Relaxed structures: P-3m1 PtTe2(0001) on P-4m2 InGaP2(100) [zincblende (110)]

10 cells of PtTe2(0001) on 6 of InGaP2(100), with [1-100] along [011]; the film is strained by −0.4% and −3.1% in the plane and +3.2% along its normal. The learned potential PET-MAD placed the film on the substrate, for up to three pairs of terminations. DFT then relaxed up to 6 Å on each side of the interface, with the rest of the substrate held and the rest of the film rigid, and the same atoms of each slab alone.

The interface (36 Ga, 36 In, 72 P, 30 Pt and 60 Te atoms), relaxed in r2SCAN+rVV10:
234
Lattice="3.9847 5.7092 0 -15.9386 11.4185 0 0 0 53.76" pbc="T T F"
P -0.005 1.449 7.408
P -7.974 7.159 7.408
P -3.989 7.159 7.408
P -0.005 7.159 7.408
P -11.958 12.868 7.408
P -7.974 12.868 7.408
Ga -1.996 2.497 8.102
Ga -9.965 8.206 8.102
Ga -5.981 8.206 8.102
Ga -1.996 8.206 8.102
Ga -13.95 13.915 8.102
Ga -9.965 13.915 8.102
In 0.002 0.016 9.545
In -7.968 5.725 9.545
In -3.983 5.725 9.545
In 0.002 5.725 9.545
In -11.952 11.434 9.545
In -7.968 11.434 9.545
P -1.992 4.179 9.72
P 1.992 4.179 9.72
P -9.962 9.888 9.72
P -5.977 9.888 9.72
P -1.992 9.888 9.72
P -9.962 15.597 9.72
P 0.002 1.523 11.629
P -7.968 7.232 11.629
P -3.983 7.232 11.629
P 0.002 7.232 11.629
P -11.952 12.941 11.629
P -7.968 12.941 11.629
Ga -1.99 2.837 11.693
Ga -9.959 8.547 11.693
Ga -5.975 8.547 11.693
Ga -1.99 8.547 11.693
Ga -13.944 14.256 11.693
Ga -9.959 14.256 11.693
In 0 0 13.652
P -1.992 4.161 13.652
P 1.992 4.161 13.652
In -7.969 5.709 13.652
In -3.985 5.709 13.652
In 0 5.709 13.652
P -9.962 9.87 13.652
P -5.977 9.87 13.652
P -1.992 9.87 13.652
In -11.954 11.418 13.652
In -7.969 11.418 13.652
P -9.962 15.579 13.652
P 0 1.548 15.644
Ga -1.992 2.855 15.644
Ga 1.992 2.855 15.644
P -7.969 7.257 15.644
P -3.985 7.257 15.644
P 0 7.257 15.644
Ga -9.962 8.564 15.644
Ga -5.977 8.564 15.644
Ga -1.992 8.564 15.644
P -11.954 12.967 15.644
P -7.969 12.967 15.644
Ga -9.962 14.273 15.644
In 0 0 17.636
P -1.992 4.161 17.636
P 1.992 4.161 17.636
In -7.969 5.709 17.636
In -3.985 5.709 17.636
In 0 5.709 17.636
P -9.962 9.87 17.636
P -5.977 9.87 17.636
P -1.992 9.87 17.636
In -11.954 11.418 17.636
In -7.969 11.418 17.636
P -9.962 15.579 17.636
P 0 1.548 19.629
Ga -1.992 2.855 19.629
Ga 1.992 2.855 19.629
P -7.969 7.257 19.629
P -3.985 7.257 19.629
P 0 7.257 19.629
Ga -9.962 8.564 19.629
Ga -5.977 8.564 19.629
Ga -1.992 8.564 19.629
P -11.954 12.967 19.629
P -7.969 12.967 19.629
Ga -9.962 14.273 19.629
In 0 0 21.621
P -1.992 4.161 21.621
P 1.992 4.161 21.621
In -7.969 5.709 21.621
In -3.985 5.709 21.621
In 0 5.709 21.621
P -9.962 9.87 21.621
P -5.977 9.87 21.621
P -1.992 9.87 21.621
In -11.954 11.418 21.621
In -7.969 11.418 21.621
P -9.962 15.579 21.621
P 0 1.548 23.613
Ga -1.992 2.855 23.613
Ga 1.992 2.855 23.613
P -7.969 7.257 23.613
P -3.985 7.257 23.613
P 0 7.257 23.613
Ga -9.962 8.564 23.613
Ga -5.977 8.564 23.613
Ga -1.992 8.564 23.613
P -11.954 12.967 23.613
P -7.969 12.967 23.613
Ga -9.962 14.273 23.613
In -0.014 0.014 25.632
P -2.005 4.141 25.596
P 1.992 4.143 25.609
In -7.962 5.725 25.623
In -3.974 5.72 25.618
In -0.006 5.688 25.594
P -9.963 9.864 25.601
P -5.974 9.88 25.588
P -1.986 9.88 25.579
In -11.961 11.419 25.603
In -7.973 11.43 25.61
P -9.978 15.58 25.581
P -0.024 1.566 27.647
Ga -2.038 2.853 27.598
Ga 1.971 2.877 27.638
P -0.025 7.237 27.603
P -7.945 7.292 27.631
P -3.95 7.293 27.612
Ga -9.942 8.595 27.62
Ga -5.939 8.594 27.583
Ga -1.962 8.614 27.583
P -11.975 12.975 27.625
P -7.977 13.019 27.616
Ga -10.003 14.311 27.583
In -7.952 11.136 29.25
In -0.068 5.395 29.304
In -11.951 11.085 29.262
In -3.964 5.575 29.446
In -3.919 11.195 29.379
In -12.009 16.986 29.502
P -5.924 9.74 29.641
P -1.937 9.726 29.636
P -10.02 15.438 29.65
P -2.061 3.953 29.665
P 1.967 4.02 29.699
P -9.935 9.71 29.698
Te -3.804 7.199 32.231
Te -0.828 0.961 32.339
Te -4.146 3.223 32.347
Te -0.509 5.056 32.41
Te -7.457 5.598 32.437
Te -13.191 14.018 32.486
Te -10.582 7.808 32.589
Te -7.063 9.571 32.552
Te -13.594 10.148 32.703
Te -10.139 11.847 32.664
Pt -2.843 5.159 33.73
Pt -2.443 9.128 33.713
Pt 0.409 2.89 33.771
Pt 0.779 6.892 33.817
Pt -6.051 7.415 33.798
Pt -11.973 16.016 33.899
Pt -9.255 9.698 34.048
Pt -5.668 11.405 33.962
Pt -8.816 13.712 34.094
Pt -12.378 12.031 34.151
Te -5.104 5.284 35.123
Te -1.531 7.061 35.115
Te -1.893 3.095 35.151
Te 1.652 4.764 35.216
Te -4.689 9.234 35.209
Te -8.279 7.57 35.304
Te -14.726 12.24 35.29
Te -7.907 11.561 35.397
Te -11.106 13.981 35.429
Te -11.508 9.869 35.513
Te -1.01 0.983 38.012
Te -4.197 3.267 38.012
Te -0.611 4.979 38.012
Te -7.385 5.551 38.012
Te -3.799 7.263 38.012
Te -10.573 7.834 38.012
Te -6.987 9.547 38.012
Te -13.76 10.118 38.012
Te -10.174 11.831 38.012
Te -13.362 14.114 38.012
Pt 0.305 2.877 39.418
Pt -2.883 5.161 39.418
Pt 0.703 6.874 39.418
Pt -6.071 7.444 39.418
Pt -2.484 9.157 39.418
Pt -9.258 9.728 39.418
Pt -5.672 11.441 39.418
Pt -12.446 12.012 39.418
Pt -8.86 13.725 39.418
Pt -12.047 16.008 39.418
Te -1.968 3.059 40.824
Te 1.618 4.772 40.824
Te -5.156 5.343 40.824
Te -1.57 7.056 40.824
Te -8.344 7.627 40.824
Te -4.758 9.34 40.824
Te -11.531 9.911 40.824
Te -7.945 11.623 40.824
Te -14.719 12.194 40.824
Te -11.133 13.907 40.824
Te -1.09 0.945 43.543
Te -4.278 3.229 43.543
Te -0.692 4.941 43.543
Te -7.465 5.512 43.543
Te -3.879 7.225 43.543
Te -10.653 7.796 43.543
Te -7.067 9.509 43.543
Te -13.841 10.08 43.543
Te -10.255 11.793 43.543
Te -13.443 14.076 43.543
Pt 0.221 2.84 44.944
Pt -2.967 5.124 44.944
Pt 0.619 6.836 44.944
Pt -6.155 7.407 44.944
Pt -2.568 9.12 44.944
Pt -9.342 9.691 44.944
Pt -5.756 11.404 44.944
Pt -12.53 11.975 44.944
Pt -8.944 13.688 44.944
Pt -12.132 15.971 44.944
Te -2.057 3.019 46.365
Te 1.529 4.732 46.365
Te -5.245 5.303 46.365
Te -1.659 7.015 46.365
Te -8.432 7.586 46.365
Te -4.846 9.299 46.365
Te -11.62 9.87 46.365
Te -8.034 11.583 46.365
Te -14.808 12.154 46.365
Te -11.222 13.866 46.365

The strained slab of P-3m1 PtTe2(0001) alone (30 Pt and 60 Te atoms), relaxed in r2SCAN+rVV10:
90
Lattice="3.9847 5.7092 0 -15.9386 11.4185 0 0 0 28" pbc="T T F"
Te -0.994 0.904 7.101
Te -4.184 3.187 7.093
Te -0.598 4.901 7.099
Te -7.371 5.47 7.096
Te -3.787 7.185 7.102
Te -10.559 7.754 7.1
Te -6.972 9.466 7.096
Te -13.746 10.039 7.101
Te -10.162 11.752 7.097
Te -13.347 14.034 7.098
Pt 0.314 2.795 8.522
Pt -2.878 5.075 8.524
Pt 0.709 6.792 8.524
Pt -6.068 7.36 8.524
Pt -2.474 9.075 8.523
Pt -9.25 9.646 8.523
Pt -5.665 11.355 8.524
Pt -12.439 11.929 8.521
Pt -8.855 13.64 8.524
Pt -12.041 15.923 8.525
Te -1.963 2.967 9.904
Te 1.617 4.681 9.903
Te -5.158 5.254 9.904
Te -1.571 6.963 9.903
Te -8.346 7.535 9.903
Te -4.755 9.243 9.901
Te -11.531 9.822 9.9
Te -7.945 11.532 9.904
Te -14.716 12.104 9.901
Te -11.136 13.811 9.903
Te -1.046 0.929 12.603
Te -4.234 3.212 12.603
Te -0.648 4.925 12.603
Te -7.422 5.496 12.603
Te -3.835 7.209 12.603
Te -10.609 7.78 12.603
Te -7.023 9.492 12.603
Te -13.797 10.063 12.603
Te -10.211 11.776 12.603
Te -13.399 14.06 12.603
Pt 0.268 2.823 14.009
Pt -2.92 5.106 14.009
Pt 0.667 6.819 14.009
Pt -6.107 7.39 14.009
Pt -2.521 9.103 14.009
Pt -9.295 9.674 14.009
Pt -5.709 11.387 14.009
Pt -12.483 11.957 14.009
Pt -8.896 13.67 14.009
Pt -12.084 15.954 14.009
Te -2.005 3.005 15.414
Te 1.581 4.718 15.414
Te -5.193 5.289 15.414
Te -1.607 7.002 15.414
Te -8.38 7.572 15.414
Te -4.794 9.285 15.414
Te -11.568 9.856 15.414
Te -7.982 11.569 15.414
Te -14.756 12.14 15.414
Te -11.17 13.853 15.414
Te -1.127 0.89 18.134
Te -4.314 3.174 18.134
Te -0.728 4.887 18.134
Te -7.502 5.458 18.134
Te -3.916 7.171 18.134
Te -10.69 7.742 18.134
Te -7.104 9.454 18.134
Te -13.878 10.025 18.134
Te -10.291 11.738 18.134
Te -13.479 14.022 18.134
Pt 0.184 2.785 19.535
Pt -3.003 5.069 19.535
Pt 0.583 6.782 19.535
Pt -6.191 7.353 19.535
Pt -2.605 9.066 19.535
Pt -9.379 9.637 19.535
Pt -5.793 11.349 19.535
Pt -12.567 11.92 19.535
Pt -8.98 13.633 19.535
Pt -12.168 15.917 19.535
Te -2.094 2.964 20.956
Te 1.493 4.677 20.956
Te -5.281 5.248 20.956
Te -1.695 6.961 20.956
Te -8.469 7.532 20.956
Te -4.883 9.245 20.956
Te -11.657 9.816 20.956
Te -8.071 11.528 20.956
Te -14.845 12.099 20.956
Te -11.258 13.812 20.956

The interface (36 Ga, 36 In, 72 P, 30 Pt and 60 Te atoms), relaxed in r2SCAN+rVV10:
234
Lattice="3.9847 5.7092 0 -15.9386 11.4185 0 0 0 53.76" pbc="T T F"
P -1.998 3.951 7.322
P 1.987 3.951 7.322
P -9.967 9.66 7.322
P -5.983 9.66 7.322
P -1.998 9.66 7.322
P -9.967 15.37 7.322
In -3.991 5.305 7.889
In -0.006 5.305 7.889
In -11.96 11.014 7.889
In -7.976 11.014 7.889
In -3.991 11.014 7.889
In -11.96 16.724 7.889
Ga -1.99 2.845 9.432
Ga -9.96 8.554 9.432
Ga -5.975 8.554 9.432
Ga -1.99 8.554 9.432
Ga -13.944 14.263 9.432
Ga -9.96 14.263 9.432
P 0.001 1.534 9.462
P -7.968 7.243 9.462
P -3.984 7.243 9.462
P 0.001 7.243 9.462
P -11.953 12.952 9.462
P -7.968 12.952 9.462
P -1.993 4.134 11.462
P 1.992 4.134 11.462
In -3.984 5.697 11.494
In 0.001 5.697 11.494
P -9.962 9.843 11.462
P -5.978 9.843 11.462
P -1.993 9.843 11.462
In -11.953 11.406 11.494
In -7.968 11.406 11.494
In -3.984 11.406 11.494
P -9.962 15.552 11.462
In -11.953 17.115 11.494
P 0 1.548 13.463
Ga -1.992 2.855 13.463
Ga 1.992 2.855 13.463
P -7.969 7.257 13.463
P -3.985 7.257 13.463
P 0 7.257 13.463
Ga -9.962 8.564 13.463
Ga -5.977 8.564 13.463
Ga -1.992 8.564 13.463
P -11.954 12.967 13.463
P -7.969 12.967 13.463
Ga -9.962 14.273 13.463
In 0 0 15.455
P -1.992 4.161 15.455
P 1.992 4.161 15.455
In -7.969 5.709 15.455
In -3.985 5.709 15.455
In 0 5.709 15.455
P -9.962 9.87 15.455
P -5.977 9.87 15.455
P -1.992 9.87 15.455
In -11.954 11.418 15.455
In -7.969 11.418 15.455
P -9.962 15.579 15.455
P 0 1.548 17.448
Ga -1.992 2.855 17.448
Ga 1.992 2.855 17.448
P -7.969 7.257 17.448
P -3.985 7.257 17.448
P 0 7.257 17.448
Ga -9.962 8.564 17.448
Ga -5.977 8.564 17.448
Ga -1.992 8.564 17.448
P -11.954 12.967 17.448
P -7.969 12.967 17.448
Ga -9.962 14.273 17.448
In 0 0 19.44
P -1.992 4.161 19.44
P 1.992 4.161 19.44
In -7.969 5.709 19.44
In -3.985 5.709 19.44
In 0 5.709 19.44
P -9.962 9.87 19.44
P -5.977 9.87 19.44
P -1.992 9.87 19.44
In -11.954 11.418 19.44
In -7.969 11.418 19.44
P -9.962 15.579 19.44
P 0 1.548 21.432
Ga -1.992 2.855 21.432
Ga 1.992 2.855 21.432
P -7.969 7.257 21.432
P -3.985 7.257 21.432
P 0 7.257 21.432
Ga -9.962 8.564 21.432
Ga -5.977 8.564 21.432
Ga -1.992 8.564 21.432
P -11.954 12.967 21.432
P -7.969 12.967 21.432
Ga -9.962 14.273 21.432
In 0 0 23.425
P -1.992 4.161 23.425
P 1.992 4.161 23.425
In -7.969 5.709 23.425
In -3.985 5.709 23.425
In 0 5.709 23.425
P -9.962 9.87 23.425
P -5.977 9.87 23.425
P -1.992 9.87 23.425
In -11.954 11.418 23.425
In -7.969 11.418 23.425
P -9.962 15.579 23.425
Ga -2 2.853 25.421
P -7.971 7.238 25.437
P 0 7.234 25.443
Ga -5.974 8.545 25.382
Ga -1.987 8.543 25.379
Ga -9.961 8.551 25.38
P -11.958 12.937 25.445
P -7.968 12.947 25.445
Ga -13.948 14.253 25.383
Ga -9.968 14.252 25.381
P -0.01 1.53 25.455
P -3.982 7.231 25.459
P -9.956 9.904 27.345
P -1.968 9.898 27.342
P -9.983 15.598 27.341
P -1.988 4.157 27.425
P 1.996 4.17 27.355
P -5.977 9.891 27.351
In -0.011 0.032 27.531
In -7.954 5.715 27.489
In -3.954 5.733 27.546
In 0.003 5.715 27.498
In -11.975 11.424 27.509
In -7.963 11.45 27.519
Ga -9.947 8.22 28.954
Ga -5.971 8.207 28.966
Ga -1.973 8.224 28.965
Ga -13.939 13.922 28.987
Ga -9.985 13.939 28.982
Ga -1.994 2.615 29.236
P -7.961 7.134 29.618
P -0.013 7.116 29.61
P -11.961 12.837 29.634
P -7.968 12.91 29.62
P 0.018 1.435 29.664
P -3.97 7.194 29.665
Te -1.807 3.382 32.221
Te 1.887 5.02 32.259
Te -14.372 12.396 32.439
Te -1.48 7.422 32.459
Te -5.083 5.594 32.571
Te -10.813 14.157 32.578
Te -4.62 9.649 32.674
Te -11.262 10.152 32.699
Te -8.216 7.946 32.806
Te -7.741 11.831 32.819
Pt 0.532 3.158 33.66
Pt 0.903 7.156 33.657
Pt -2.704 5.437 33.8
Pt -11.827 16.3 33.828
Pt -12.212 12.304 34.011
Pt -5.878 7.706 34.083
Pt -2.304 9.417 34.052
Pt -8.64 14.011 34.131
Pt -5.469 11.706 34.203
Pt -9.062 10.007 34.267
Te -0.82 1.322 35.085
Te -0.359 5.264 35.061
Te -3.918 3.488 35.204
Te -13.222 14.456 35.194
Te -3.553 7.451 35.362
Te -13.605 10.464 35.355
Te -7.131 5.81 35.505
Te -9.991 12.174 35.541
Te -10.386 8.102 35.586
Te -6.748 9.793 35.552
Te -1.714 3.317 38.119
Te 1.872 5.03 38.119
Te -4.902 5.601 38.119
Te -1.316 7.314 38.119
Te -8.089 7.885 38.119
Te -4.503 9.597 38.119
Te -11.277 10.168 38.119
Te -7.691 11.881 38.119
Te -14.465 12.452 38.119
Te -10.879 14.165 38.119
Pt 0.558 3.136 39.526
Pt -2.63 5.42 39.526
Pt 0.956 7.132 39.526
Pt -5.818 7.703 39.526
Pt -2.231 9.416 39.526
Pt -9.005 9.987 39.526
Pt -5.419 11.7 39.526
Pt -12.193 12.271 39.526
Pt -8.607 13.983 39.526
Pt -11.795 16.267 39.526
Te -0.755 1.241 40.931
Te -3.943 3.524 40.931
Te -0.357 5.237 40.931
Te -7.131 5.808 40.931
Te -3.544 7.521 40.931
Te -10.318 8.092 40.931
Te -6.732 9.805 40.931
Te -13.506 10.376 40.931
Te -9.92 12.088 40.931
Te -13.108 14.372 40.931
Te -1.633 3.355 43.651
Te 1.953 5.068 43.651
Te -4.821 5.639 43.651
Te -1.235 7.352 43.651
Te -8.009 7.923 43.651
Te -4.423 9.636 43.651
Te -11.197 10.206 43.651
Te -7.61 11.919 43.651
Te -14.384 12.49 43.651
Te -10.798 14.203 43.651
Pt 0.642 3.173 45.051
Pt -2.546 5.457 45.051
Pt 1.04 7.17 45.051
Pt -5.734 7.74 45.051
Pt -2.147 9.453 45.051
Pt -8.921 10.024 45.051
Pt -5.335 11.737 45.051
Pt -12.109 12.308 45.051
Pt -8.523 14.021 45.051
Pt -11.711 16.304 45.051
Te -0.666 1.281 46.473
Te -3.854 3.565 46.473
Te -0.268 5.278 46.473
Te -7.042 5.849 46.473
Te -3.456 7.562 46.473
Te -10.23 8.133 46.473
Te -6.644 9.845 46.473
Te -13.417 10.416 46.473
Te -9.831 12.129 46.473
Te -13.019 14.413 46.473
